Relaxed structures: I4/mmm Ba3In2O6(001) on R-3m CuRhO2(01-12)

2 cells of Ba3In2O6(001) on 2 of CuRhO2(01-12), with [110] along [01-1-1]; the film is strained by +3.6% and +0.5% in the plane and −1.4% along its normal. The learned potential PET-MAD placed the film on the substrate, for up to three pairs of terminations. DFT then relaxed up to 6 Å on each side of the interface, with the rest of the substrate held and the rest of the film rigid, and the same atoms of each slab alone.

The interface (18 Ba, 18 Cu, 12 In, 72 O and 18 Rh atoms), relaxed in r2SCAN+rVV10:
138
Lattice="0 5.9614 0 -6.1438 0 0 0 0 67.2" pbc="T T F"
O -3.076 1.341 7.339
O -0.004 1.341 7.339
Rh -4.612 2.519 7.811
Rh -1.54 2.519 7.811
Cu -3.076 5.627 7.999
Cu -0.004 5.627 7.999
O -3.076 3.828 8.332
O -0.004 3.828 8.332
O -4.607 2.162 9.774
O -1.535 2.162 9.774
Cu -4.605 0.379 10.236
Cu -1.533 0.379 10.236
Rh -3.073 3.388 10.328
Rh -0.001 3.388 10.328
O -4.609 4.618 10.873
O -1.537 4.618 10.873
O -3.072 2.958 12.335
O 0 2.958 12.335
Cu -3.072 1.212 12.879
Cu 0 1.212 12.879
Rh -4.608 4.193 12.879
Rh -1.536 4.193 12.879
O -3.072 5.429 13.423
O 0 5.429 13.423
O -4.608 3.749 14.875
O -1.536 3.749 14.875
Cu -4.608 2.004 15.419
Cu -1.536 2.004 15.419
Rh -3.072 4.985 15.419
Rh 0 4.985 15.419
O -4.608 0.259 15.963
O -1.536 0.259 15.963
O -3.072 4.541 17.415
O 0 4.541 17.415
Cu -3.072 2.796 17.959
Cu 0 2.796 17.959
Rh -4.608 5.776 17.959
Rh -1.536 5.776 17.959
O -3.072 1.05 18.503
O 0 1.05 18.503
O -4.608 5.332 19.955
O -1.536 5.332 19.955
Rh -3.072 0.606 20.499
Rh 0 0.606 20.499
Cu -4.608 3.587 20.499
Cu -1.536 3.587 20.499
O -4.608 1.841 21.043
O -1.536 1.841 21.043
O -3.072 0.163 22.495
O 0 0.163 22.495
Rh -4.608 1.398 23.039
Rh -1.536 1.398 23.039
Cu -3.072 4.378 23.039
Cu 0 4.378 23.039
O -3.072 2.633 23.583
O 0 2.633 23.583
O -4.606 0.949 25.027
O -1.538 0.953 25.026
Rh -6.135 2.185 25.588
Rh -3.08 2.192 25.586
Cu -4.613 5.16 25.594
Cu -1.537 5.169 25.597
O -4.614 3.398 26.137
O -1.53 3.415 26.157
O -6.091 1.699 27.567
O -3.118 1.725 27.56
Cu -0.123 5.844 27.692
Cu -2.973 5.889 27.717
Rh -1.526 2.851 28.107
Rh -4.601 3.132 28.177
O -2.984 4.246 28.424
O -0.081 4.236 28.512
O -1.472 1.614 30.065
Ba -4.866 0.86 30.332
O -4.489 3.253 30.278
Ba -1.724 4.151 30.713
In -1.69 1.211 32.136
In -4.744 3.953 32.212
O -3.263 5.628 32.38
O -0.128 5.586 32.403
O -3.145 2.64 32.832
O -0.151 2.603 32.779
Ba -4.731 1.093 34.377
Ba -1.648 4.117 34.454
O -3.189 2.617 36.195
O -0.118 2.616 36.196
O -3.19 5.597 36.196
O -0.117 5.598 36.195
In -1.654 1.126 36.565
In -4.726 4.107 36.565
Ba -4.726 1.128 38.285
Ba -1.654 4.108 38.285
O -1.655 1.125 38.634
O -4.727 4.106 38.634
O -4.725 1.122 40.806
O -1.653 4.103 40.806
Ba -1.655 1.128 41.154
Ba -4.727 4.109 41.154
In -4.727 1.125 42.875
In -1.655 4.106 42.875
O -3.191 2.616 43.244
O -0.117 2.617 43.243
O -3.189 5.598 43.243
O -0.119 5.597 43.244
Ba -1.655 1.127 45.029
Ba -4.727 4.107 45.029
O -3.19 2.616 46.816
O -0.117 2.617 46.815
O -3.189 5.598 46.815
O -0.118 5.597 46.816
In -4.726 1.126 47.185
In -1.654 4.107 47.185
Ba -1.654 1.128 48.906
Ba -4.726 4.108 48.906
O -4.727 1.125 49.254
O -1.655 4.106 49.254
O -1.653 1.122 51.427
O -4.725 4.103 51.427
Ba -4.727 1.128 51.775
Ba -1.655 4.109 51.775
In -1.655 1.125 53.496
In -4.727 4.106 53.496
O -3.189 2.617 53.864
O -0.119 2.616 53.865
O -3.191 5.597 53.865
O -0.117 5.598 53.864
Ba -4.728 1.126 55.655
Ba -1.656 4.107 55.655
O -3.191 2.616 57.447
O -0.116 2.618 57.446
O -3.187 5.599 57.446
O -0.119 5.597 57.447
In -1.651 1.129 57.822
In -4.723 4.11 57.822
Ba -4.721 1.127 59.529
Ba -1.649 4.108 59.529
O -1.656 1.132 59.869
O -4.728 4.112 59.869

The strained slab of I4/mmm Ba3In2O6(001) alone (18 Ba, 12 In and 36 O atoms), relaxed in r2SCAN+rVV10:
66
Lattice="0 5.9614 0 -6.1438 0 0 0 0 43.2" pbc="T T F"
O -1.373 0.939 6.786
O -5.005 4.291 6.786
Ba -4.88 1.03 7.102
Ba -1.499 4.191 7.104
In -1.665 1.127 8.807
In -4.715 4.097 8.807
O -3.19 2.612 9.092
O -0.119 2.613 9.186
O -3.19 5.593 9.158
O -0.119 5.593 9.276
Ba -4.732 1.119 10.975
Ba -1.652 4.104 10.975
O -3.192 2.612 12.757
O -0.121 2.611 12.758
O -3.193 5.591 12.758
O -0.12 5.592 12.757
In -1.657 1.12 13.127
In -4.729 4.101 13.127
Ba -4.729 1.122 14.847
Ba -1.658 4.103 14.847
O -1.659 1.119 15.196
O -4.731 4.1 15.196
O -4.729 1.116 17.369
O -1.657 4.097 17.369
Ba -1.659 1.122 17.716
Ba -4.731 4.103 17.716
In -4.73 1.12 19.437
In -1.658 4.1 19.437
O -3.195 2.611 19.806
O -0.121 2.611 19.805
O -3.193 5.592 19.805
O -0.123 5.591 19.806
Ba -1.659 1.121 21.592
Ba -4.731 4.102 21.592
O -3.193 2.611 23.379
O -0.12 2.612 23.378
O -3.192 5.592 23.378
O -0.121 5.591 23.379
In -4.729 1.12 23.748
In -1.657 4.101 23.748
Ba -1.658 1.122 25.468
Ba -4.729 4.103 25.468
O -4.731 1.119 25.817
O -1.659 4.1 25.817
O -1.657 1.116 27.989
O -4.729 4.097 27.989
Ba -4.731 1.122 28.337
Ba -1.659 4.103 28.337
In -1.658 1.12 30.058
In -4.73 4.1 30.058
O -3.193 2.611 30.426
O -0.123 2.611 30.427
O -3.195 5.591 30.427
O -0.121 5.592 30.426
Ba -4.731 1.121 32.218
Ba -1.659 4.101 32.218
O -3.194 2.611 34.009
O -0.119 2.612 34.009
O -3.191 5.593 34.009
O -0.122 5.591 34.009
In -1.654 1.123 34.385
In -4.726 4.104 34.385
Ba -4.724 1.122 36.091
Ba -1.652 4.102 36.091
O -1.659 1.126 36.432
O -4.731 4.107 36.432
